Relaxed surfaces of LiHfPtAl (F-43m)

Miller indices refer to the conventional cell with roughly a = 6.3 Å. A slab's termination, or an adsorbate's site, needn't be the most stable one. Unless it was free, the lattice is the bulk crystal's, which may come from another functional.

A (110) slab (14 Al, 14 Hf, 14 Li and 14 Pt atoms), relaxed in r2SCAN with the first 24 atoms held:
56
Lattice="6.365 0 0 0 9.0015 0 0 0 28.5023" pbc="T T F"
Li 0 0 12.001
Hf 3.183 0 12.001
Pt 1.591 2.25 12.001
Al 4.774 2.25 12.001
Li 0 4.501 12.001
Hf 3.183 4.501 12.001
Pt 1.591 6.751 12.001
Al 4.774 6.751 12.001
Al 1.591 0 14.251
Pt 4.774 0 14.251
Hf 0 2.25 14.251
Li 3.183 2.25 14.251
Al 1.591 4.501 14.251
Pt 4.774 4.501 14.251
Hf 0 6.751 14.251
Li 3.183 6.751 14.251
Li 0 0 16.502
Hf 3.183 0 16.502
Pt 1.591 2.25 16.502
Al 4.774 2.25 16.502
Li 0 4.501 16.502
Hf 3.183 4.501 16.502
Pt 1.591 6.751 16.502
Al 4.774 6.751 16.502
Li 6.043 2.642 6.075
Li 1.464 8.934 6.45
Al 4.028 1.35 7.508
Al 0.079 4.944 7.454
Hf 4.472 7.419 7.549
Pt 1.738 2.447 7.718
Hf 3.511 4.457 7.685
Pt 1.923 6.68 7.795
Al 2.142 0.067 9.039
Hf 6.293 2.164 9.564
Pt 4.663 0.025 9.769
Al 1.473 4.525 9.772
Pt 5.001 4.667 9.846
Hf 0.139 7.024 9.762
Li 3.211 2.399 9.888
Li 3.21 6.66 9.954
Li 3.21 6.842 18.548
Li 3.211 2.102 18.614
Pt 4.663 4.476 18.733
Hf 0.139 6.478 18.74
Pt 5.001 8.836 18.656
Al 1.473 8.977 18.731
Hf 6.293 2.337 18.938
Al 2.142 4.434 19.463
Pt 1.923 6.822 20.707
Hf 3.511 0.044 20.817
Pt 1.738 2.054 20.784
Al 4.028 3.151 20.994
Hf 4.472 6.083 20.954
Al 0.079 8.558 21.048
Li 1.464 4.568 22.052
Li 6.043 1.859 22.427

A (331) slab (16 Al, 16 Hf, 16 Li and 16 Pt atoms), relaxed in r2SCAN with the first 24 atoms held:
64
Lattice="9.0015 0 0 2.2504 9.8092 0 0 0 26.3168" pbc="T T F"
Pt 2.25 8.777 11.151
Pt 6.751 8.777 11.151
Li 4.501 7.228 11.516
Li 9.002 7.228 11.516
Al 2.25 5.679 11.881
Al 6.751 5.679 11.881
Hf 4.501 4.13 12.246
Hf 9.002 4.13 12.246
Pt 2.25 2.581 12.611
Pt 6.751 2.581 12.611
Li 4.501 1.033 12.976
Li 9.002 1.033 12.976
Al 4.501 9.293 13.341
Al 9.002 9.293 13.341
Hf 2.25 7.744 13.706
Hf 6.751 7.744 13.706
Pt 4.501 6.195 14.071
Pt 9.002 6.195 14.071
Li 2.25 4.646 14.436
Li 6.751 4.646 14.436
Al 4.501 3.098 14.801
Al 9.002 3.098 14.801
Hf 2.25 1.549 15.166
Hf 6.751 1.549 15.166
Li 8.653 9.407 7.161
Hf 9.202 3.246 7.778
Hf 4.141 3.092 7.916
Al 6.664 4.49 7.997
Li 8.867 0.27 8.267
Pt 6.621 1.934 8.387
Al 2.299 5.382 8.404
Pt 2.083 1.552 8.492
Al 6.368 9.803 8.545
Hf 4.01 7.782 8.949
Al 10.058 7.516 9.204
Hf 7.022 7.013 9.289
Pt 4.694 5.247 9.61
Pt 8.964 5.089 9.67
Li 2.256 3.495 10.21
Al 8.896 2.079 10.288
Li 6.758 3.597 10.307
Hf 6.747 0.209 10.472
Al 4.594 1.995 10.45
Hf 2.212 0.455 10.824
Pt 4.467 0.069 15.385
Pt 0.071 0.003 15.511
Li 4.59 8.278 15.684
Li 8.973 8.276 15.737
Al 6.587 6.634 16.341
Hf 4.15 5.235 16.639
Hf 9.084 5.294 16.591
Pt 2.109 3.535 16.847
Pt 6.491 3.839 16.765
Al 2.4 7.607 17.034
Al 4.289 2.179 17.356
Li 8.821 2.51 17.497
Al 7.816 0.016 17.811
Hf 1.866 0.323 17.852
Hf 7.079 9.141 17.858
Pt 9.13 7.426 18.11
Pt 4.802 7.608 18.064
Li 6.468 2.269 18.891
Li 6.943 5.77 18.874
Li 1.868 5.36 19.005

A (210) slab (16 Al, 16 Hf, 16 Li and 16 Pt atoms), relaxed in r2SCAN with the first 20 atoms held:
64
Lattice="7.7955 0 0 -2.5985 11.6209 0 0 0 26.3861" pbc="T T F"
Pt 0 1.743 11.77
Al 1.299 4.648 11.77
Pt 2.599 7.554 11.77
Al 3.898 10.459 11.77
Li 5.197 1.162 12.481
Hf 6.496 4.067 12.481
Li 0 6.973 12.481
Hf 1.299 9.878 12.481
Al 2.599 0.581 13.193
Pt 3.898 3.486 13.193
Al 5.197 6.391 13.193
Pt -1.299 9.297 13.193
Hf 0 0 13.905
Li 1.299 2.905 13.905
Hf 2.599 5.81 13.905
Li 3.898 8.716 13.905
Al 6.496 2.324 14.616
Pt 0 5.229 14.616
Al 1.299 8.135 14.616
Pt 2.599 11.04 14.616
Li 4.162 2.224 7.399
Al 1.335 2.152 7.824
Al 0.486 4.79 7.801
Li -0.639 7.638 7.756
Pt 6.678 2.86 7.926
Al 4.327 7.798 7.992
Hf 5.289 5.134 8.594
Hf -0.169 11.32 8.642
Pt 2.772 3.998 8.954
Pt 5.536 9.761 9.056
Hf 2.094 6.52 9.445
Li 2.693 9.547 9.377
Hf 7.077 0.592 9.463
Li -0.024 3.501 9.942
Al 5.143 2.613 10.028
Al 0.147 8.645 10.139
Pt -0.63 5.997 10.215
Pt 4.248 0.079 10.431
Hf 2.461 2.129 10.808
Hf 5.171 7.916 10.835
Li 3.946 5.019 11.172
Li -1.273 10.882 11.226
Li 5.06 4.546 15.167
Li -0.153 10.405 15.227
Hf 3.759 1.587 15.54
Hf -1.344 7.312 15.599
Pt 3.762 7.284 15.955
Pt 1.024 1.697 16.107
Al 2.486 4.068 16.234
Al 5.005 9.712 16.279
Li 6.462 0.615 16.451
Hf -0.357 4.086 16.932
Li 1.503 6.557 16.92
Hf 2.248 9.665 16.897
Pt -0.273 8.917 17.347
Pt 5.016 2.972 17.398
Hf 4.638 5.58 17.744
Hf -1.105 11.463 17.85
Al -0.675 6.653 18.429
Al 4.368 0.648 18.451
Pt 4.044 10.967 18.463
Li 2.381 2.762 18.571
Al 6.957 1.807 18.665
Li 5.15 8.618 18.842

A (310) slab (11 Al, 11 Hf, 11 Li and 11 Pt atoms), relaxed in r2SCAN with the first 12 atoms held:
44
Lattice="6.365 0 0 0 10.064 0 0 0 25.064" pbc="T T F"
Pt 1.591 1.006 11.526
Al 4.774 1.006 11.526
Li 0 6.038 11.526
Hf 3.183 6.038 11.526
Al 1.591 4.026 12.532
Pt 4.774 4.026 12.532
Hf 0 9.058 12.532
Li 3.183 9.058 12.532
Li 0 2.013 13.538
Hf 3.183 2.013 13.538
Pt 1.591 7.045 13.538
Al 4.774 7.045 13.538
Li 5.895 4.044 7.139
Al 0.451 1.298 7.403
Al 4.943 9.398 7.65
Hf 2.43 3.149 7.859
Pt 1.103 8.993 7.863
Li 3.023 7.075 8.09
Pt 4.71 2.058 8.538
Hf 6.086 6.935 8.8
Al 4.312 4.769 9.18
Hf 2.89 0.293 9.335
Pt 1.653 5.076 9.519
Li 6.286 0.021 9.76
Hf 0.111 3.056 10.294
Al 1.713 8.079 10.376
Pt 4.548 8.264 10.523
Li 3.207 2.991 10.686
Li 3.207 5.06 14.378
Pt 4.548 9.851 14.541
Al 1.713 10.036 14.688
Hf 0.111 4.995 14.77
Li 6.286 8.03 15.304
Pt 1.653 2.975 15.545
Hf 2.89 7.758 15.729
Al 4.312 3.283 15.884
Hf 6.086 1.117 16.264
Pt 4.71 5.993 16.526
Li 3.023 0.976 16.974
Hf 2.43 4.902 17.205
Pt 1.103 9.122 17.201
Al 4.943 8.717 17.414
Al 0.451 6.753 17.661
Li 5.895 4.007 17.925

A (111) slab (16 Al, 16 Hf, 16 Li and 16 Pt atoms), relaxed in r2SCAN with the first 28 atoms held:
64
Lattice="9.0015 0 0 -4.5008 7.7955 0 0 0 29.6994" pbc="T T F"
Hf 2.25 1.299 12.094
Hf 6.751 1.299 12.094
Hf 0 5.197 12.094
Hf 4.501 5.197 12.094
Pt 0 0 13.012
Pt 4.501 0 13.012
Pt -2.25 3.898 13.012
Pt 2.25 3.898 13.012
Li 0 2.599 13.931
Li 4.501 2.599 13.931
Li -2.25 6.496 13.931
Li 2.25 6.496 13.931
Al 2.25 1.299 14.85
Al 6.751 1.299 14.85
Al 0 5.197 14.85
Al 4.501 5.197 14.85
Hf 0 0 15.768
Hf 4.501 0 15.768
Hf -2.25 3.898 15.768
Hf 2.25 3.898 15.768
Pt 0 2.599 16.687
Pt 4.501 2.599 16.687
Pt -2.25 6.496 16.687
Pt 2.25 6.496 16.687
Li 2.25 1.299 17.606
Li 6.751 1.299 17.606
Li 0 5.197 17.606
Li 4.501 5.197 17.606
Al 4.817 0.183 8.095
Al 8.685 0.183 8.095
Hf 0.731 3.02 8.064
Hf 3.77 3.02 8.064
Al 6.751 3.532 8.095
Hf 2.25 5.653 8.064
Hf -2.25 6.496 8.217
Pt 2.25 1.143 9.356
Pt 6.751 1.299 9.366
Pt -0.135 5.275 9.356
Pt 4.636 5.275 9.356
Li 2.25 3.898 10.399
Li -2.25 3.958 10.495
Li -4.448 7.765 10.495
Li -0.052 7.765 10.495
Al -0.064 2.562 10.758
Al 4.564 2.562 10.758
Al 2.25 6.57 10.758
Al -2.25 6.496 11.009
Al 2.25 3.898 18.504
Al 4.648 0.085 18.568
Al 8.855 0.085 18.568
Al 6.751 3.728 18.568
Hf -2.25 6.496 19.255
Hf 0.074 2.641 19.7
Hf 4.426 2.641 19.7
Hf 2.25 6.41 19.7
Pt 6.751 1.299 20.046
Pt 2.25 1.118 20.306
Pt -0.157 5.287 20.306
Pt 4.657 5.287 20.306
Li 4.727 0.131 21.532
Li 8.775 0.131 21.532
Li 6.751 3.636 21.532
Li 2.25 3.898 21.66
Al -2.25 6.496 21.881
